Relaxed surfaces of Ba3Ta4O12 (Im-3m)

Miller indices refer to the conventional cell with roughly a = 8.2 Å. A slab's termination, or an adsorbate's site, needn't be the most stable one. Unless it was free, the lattice is the bulk crystal's, which may come from another functional.

A (100) slab (6 Ba, 24 O and 8 Ta atoms), relaxed in RPBE with the first 19 atoms held:
38
Lattice="8.1985 0 0 0 8.1985 0 0 0 21.9789" pbc="T T F"
Ba 4.099 0 6.65
Ba 0 4.099 6.65
O 2.149 2.149 6.766
O 6.049 2.149 6.766
Ba 4.099 4.099 6.757
O 2.149 6.049 6.766
O 6.049 6.049 6.766
O 2.08 0 8.73
O 6.119 0 8.73
Ta 2.05 2.05 8.7
O 4.099 2.02 8.67
Ta 6.149 2.05 8.7
O 0 2.08 8.73
O 2.02 4.099 8.67
O 6.179 4.099 8.67
O 0 6.119 8.73
Ta 2.05 6.149 8.7
Ta 6.149 6.149 8.7
O 4.099 6.179 8.67
O 2.036 2.036 10.849
O 6.162 2.036 10.849
O 2.036 6.162 10.849
O 6.162 6.162 10.849
Ba 0 0 10.873
Ba 4.099 0 10.862
Ba 0 4.099 10.862
Ta 2.084 2.084 12.768
Ta 6.114 2.084 12.768
Ta 2.084 6.114 12.768
Ta 6.114 6.114 12.768
O 2.052 0 12.876
O 6.147 0 12.876
O 4.099 2.024 12.943
O 0 2.052 12.876
O 2.024 4.099 12.943
O 6.174 4.099 12.943
O 0 6.147 12.876
O 4.099 6.174 12.943

A (100) slab (6 Ba, 24 O and 8 Ta atoms), relaxed in RPBE with the first 19 atoms held:
38
Lattice="8.1985 0 0 0 8.1985 0 0 0 21.9789" pbc="T T F"
O 4.099 2.024 6.638
O 2.024 4.099 6.638
O 6.175 4.099 6.638
O 4.099 6.175 6.638
O 2.05 0 6.688
O 6.149 0 6.688
O 0 2.05 6.688
O 0 6.149 6.688
Ta 2.08 2.08 6.792
Ta 6.118 2.08 6.792
Ta 2.08 6.118 6.792
Ta 6.118 6.118 6.792
Ba 0 0 8.73
Ba 4.099 0 8.73
O 2.02 2.02 8.73
O 6.179 2.02 8.73
Ba 0 4.099 8.73
O 2.02 6.179 8.73
O 6.179 6.179 8.73
O 2.094 0 10.827
O 6.104 0 10.827
O 4.099 2.012 10.822
O 0 2.094 10.827
O 2.012 4.099 10.822
O 6.187 4.099 10.822
O 0 6.104 10.827
O 4.099 6.187 10.822
Ta 2.052 2.052 10.906
Ta 6.147 2.052 10.906
Ta 2.052 6.147 10.906
Ta 6.147 6.147 10.906
O 2.167 2.167 12.814
O 6.032 2.167 12.814
Ba 4.099 4.099 12.81
O 2.167 6.032 12.814
O 6.032 6.032 12.814
Ba 4.099 0 12.908
Ba 0 4.099 12.908

A (100) slab with H added as an adsorbate (6 Ba, 1 H, 24 O and 8 Ta atoms), relaxed in RPBE with the first 19 atoms held:
39
Lattice="8.1985 0 0 0 8.1985 0 0 0 21.9789" pbc="T T F"
Ba 4.099 0 6.65
Ba 0 4.099 6.65
O 2.149 2.149 6.766
O 6.049 2.149 6.766
Ba 4.099 4.099 6.757
O 2.149 6.049 6.766
O 6.049 6.049 6.766
O 2.08 0 8.73
O 6.119 0 8.73
Ta 2.05 2.05 8.7
O 4.099 2.02 8.67
Ta 6.149 2.05 8.7
O 0 2.08 8.73
O 2.02 4.099 8.67
O 6.179 4.099 8.67
O 0 6.119 8.73
Ta 2.05 6.149 8.7
Ta 6.149 6.149 8.7
O 4.099 6.179 8.67
O 1.99 1.987 10.847
O 6.132 2.044 10.837
O 2.042 6.134 10.838
O 6.165 6.162 10.832
Ba 0.031 0.03 10.866
Ba 4.092 0.037 10.851
Ba 0.037 4.091 10.851
Ta 6.187 2.095 12.748
Ta 6.117 6.116 12.744
Ta 2.095 6.187 12.749
O 6.145 0.008 12.835
O 8.122 2.083 12.834
O 0.008 6.144 12.837
O 2.082 8.122 12.837
Ta 2.196 2.195 12.937
O 6.175 4.115 12.905
O 4.115 6.176 12.905
O 4.107 2.048 12.999
O 2.05 4.106 12.997
H 1.848 1.851 14.675

A (100) slab with H added as an adsorbate (6 Ba, 1 H, 24 O and 8 Ta atoms), relaxed in RPBE with the first 19 atoms held:
39
Lattice="8.1985 0 0 0 8.1985 0 0 0 21.9789" pbc="T T F"
O 4.099 2.024 6.638
O 2.024 4.099 6.638
O 6.175 4.099 6.638
O 4.099 6.175 6.638
O 2.05 0 6.688
O 6.149 0 6.688
O 0 2.05 6.688
O 0 6.149 6.688
Ta 2.08 2.08 6.792
Ta 6.118 2.08 6.792
Ta 2.08 6.118 6.792
Ta 6.118 6.118 6.792
Ba 0 0 8.73
Ba 4.099 0 8.73
O 2.02 2.02 8.73
O 6.179 2.02 8.73
Ba 0 4.099 8.73
O 2.02 6.179 8.73
O 6.179 6.179 8.73
O 0 2.09 10.754
O 2.003 4.107 10.83
O 6.196 4.107 10.83
O 4.099 6.175 10.816
O 2.096 8.196 10.822
O 6.102 8.196 10.822
O 4.099 2.023 10.905
Ta 2.049 2.054 10.922
Ta 6.15 2.054 10.922
O 0 6.107 10.859
Ta 2.081 6.145 10.995
Ta 6.118 6.145 10.995
O 2.03 2.176 12.792
O 6.169 2.176 12.792
Ba 0 4.041 12.946
O 2.177 6.025 12.863
O 6.022 6.025 12.863
Ba 4.099 3.978 13.127
Ba 4.099 0.191 13.228
H 4.099 2.102 14.953

A (100) slab (6 Ba, 24 O and 8 Ta atoms), relaxed in RPBE with the first 19 atoms held:
38
Lattice="8.1985 0 0 0 8.1985 0 0 0 21.9789" pbc="T T F"
Ba 4.099 0 6.65
Ba 0 4.099 6.65
O 2.149 2.149 6.766
O 6.049 2.149 6.766
Ba 4.099 4.099 6.757
O 2.149 6.049 6.766
O 6.049 6.049 6.766
O 2.08 0 8.73
O 6.119 0 8.73
Ta 2.05 2.05 8.7
O 4.099 2.02 8.67
Ta 6.149 2.05 8.7
O 0 2.08 8.73
O 2.02 4.099 8.67
O 6.179 4.099 8.67
O 0 6.119 8.73
Ta 2.05 6.149 8.7
Ta 6.149 6.149 8.7
O 4.099 6.179 8.67
Ba 0 0 10.868
Ba 4.1 0.001 10.861
O 2.036 2.036 10.851
O 6.162 2.036 10.851
Ba 0.001 4.1 10.861
O 2.036 6.162 10.851
O 6.162 6.162 10.851
Ta 2.085 2.085 12.768
Ta 6.114 2.085 12.768
Ta 2.085 6.114 12.768
Ta 6.114 6.113 12.768
O 2.052 0 12.876
O 6.147 0 12.876
O 4.099 2.024 12.944
O 0 2.052 12.876
O 2.024 4.099 12.944
O 6.174 4.099 12.944
O 0 6.147 12.876
O 4.099 6.174 12.944
